Relaxed crystal structures

AgIn7Ga24O48 (P1), relaxed in HSE06:
{"group": "P1", "cell": {"a": 10.105, "b": 9.701, "c": 10.912, "alpha": 99.9, "beta": 74.9, "gamma": 67.91}, "sites": [["Ag", "1a", 0.3019, 0.604, 0.218], ["In", "1a", 0.1948, 0.1568, 0.0388], ["In", "1a", 0.189, 0.6525, 0.5388], ["In", "1a", 0.6957, 0.9039, 0.2887], ["In", "1a", 0.6941, 0.4107, 0.7886], ["In", "1a", 0.8079, 0.8449, 0.9627], ["In", "1a", 0.8028, 0.3428, 0.461], ["In", "1a", 0.3046, 0.0964, 0.7124], ["Ga", "1a", 0.134, 0.3703, 0.3426], ["Ga", "1a", 0.141, 0.8703, 0.8372], ["Ga", "1a", 0.6405, 0.1194, 0.5887], ["Ga", "1a", 0.645, 0.622, 0.0828], ["Ga", "1a", 0.858, 0.6284, 0.6638], ["Ga", "1a", 0.8606, 0.1295, 0.16], ["Ga", "1a", 0.3594, 0.8796, 0.4092], ["Ga", "1a", 0.3634, 0.3813, 0.9133], ["Ga", "1a", 0.6077, 0.2536, 0.0425], ["Ga", "1a", 0.6025, 0.7495, 0.5471], ["Ga", "1a", 0.1136, 0.9973, 0.2913], ["Ga", "1a", 0.1092, 0.4978, 0.7971], ["Ga", "1a", 0.3966, 0.7522, 0.9486], ["Ga", "1a", 0.3891, 0.25, 0.4565], ["Ga", "1a", 0.8892, 0.0021, 0.7073], ["Ga", "1a", 0.8888, 0.5015, 0.2064], ["Ga", "1a", 0.5545, 0.4776, 0.3391], ["Ga", "1a", 0.5547, 0.9771, 0.843], ["Ga", "1a", 0.0544, 0.2227, 0.5913], ["Ga", "1a", 0.0597, 0.7272, 0.0927], ["Ga", "1a", 0.4431, 0.5233, 0.6555], ["Ga", "1a", 0.4464, 0.0266, 0.1574], ["Ga", "1a", 0.9395, 0.7672, 0.4148], ["Ga", "1a", 0.9466, 0.2741, 0.907], ["O", "1a", 0.3622, 0.1864, 0.883], ["O", "1a", 0.3586, 0.6808, 0.3751], ["O", "1a", 0.8676, 0.931, 0.1327], ["O", "1a", 0.8636, 0.4303, 0.6291], ["O", "1a", 0.6409, 0.8202, 0.1189], ["O", "1a", 0.6366, 0.3167, 0.6169], ["O", "1a", 0.1359, 0.0686, 0.869], ["O", "1a", 0.1129, 0.5704, 0.3895], ["O", "1a", 0.5552, 0.3371, 0.9144], ["O", "1a", 0.5476, 0.8385, 0.4203], ["O", "1a", 0.0503, 0.0878, 0.169], ["O", "1a", 0.0448, 0.5922, 0.6776], ["O", "1a", 0.4687, 0.6549, 0.0589], ["O", "1a", 0.4511, 0.1588, 0.5794], ["O", "1a", 0.9496, 0.9122, 0.8317], ["O", "1a", 0.9465, 0.406, 0.3283], ["O", "1a", 0.2764, 0.223, 0.1857], ["O", "1a", 0.2775, 0.7217, 0.6789], ["O", "1a", 0.7812, 0.9684, 0.4325], ["O", "1a", 0.7887, 0.4718, 0.9269], ["O", "1a", 0.7196, 0.779, 0.8208], ["O", "1a", 0.7165, 0.2785, 0.3151], ["O", "1a", 0.2208, 0.0251, 0.5673], ["O", "1a", 0.2289, 0.5303, 0.0755], ["O", "1a", 0.4807, 0.4077, 0.2035], ["O", "1a", 0.4864, 0.8984, 0.7087], ["O", "1a", 0.9913, 0.1443, 0.453], ["O", "1a", 0.9943, 0.6459, 0.96], ["O", "1a", 0.5127, 0.6054, 0.7838], ["O", "1a", 0.5107, 0.1038, 0.2943], ["O", "1a", 0.0066, 0.8549, 0.5457], ["O", "1a", 0.0103, 0.3543, 0.0441], ["O", "1a", 0.1882, 0.291, 0.4755], ["O", "1a", 0.1932, 0.7938, 0.971], ["O", "1a", 0.6879, 0.044, 0.7245], ["O", "1a", 0.6878, 0.546, 0.2209], ["O", "1a", 0.8018, 0.7058, 0.5319], ["O", "1a", 0.8085, 0.209, 0.0273], ["O", "1a", 0.3148, 0.9525, 0.2724], ["O", "1a", 0.3107, 0.4568, 0.7792], ["O", "1a", 0.4018, 0.4393, 0.4902], ["O", "1a", 0.4052, 0.9443, 0.9897], ["O", "1a", 0.9047, 0.1897, 0.7402], ["O", "1a", 0.906, 0.6885, 0.2433], ["O", "1a", 0.5913, 0.5601, 0.5042], ["O", "1a", 0.5955, 0.0642, 0.0107], ["O", "1a", 0.1068, 0.8023, 0.2555], ["O", "1a", 0.0974, 0.3088, 0.7583]]}
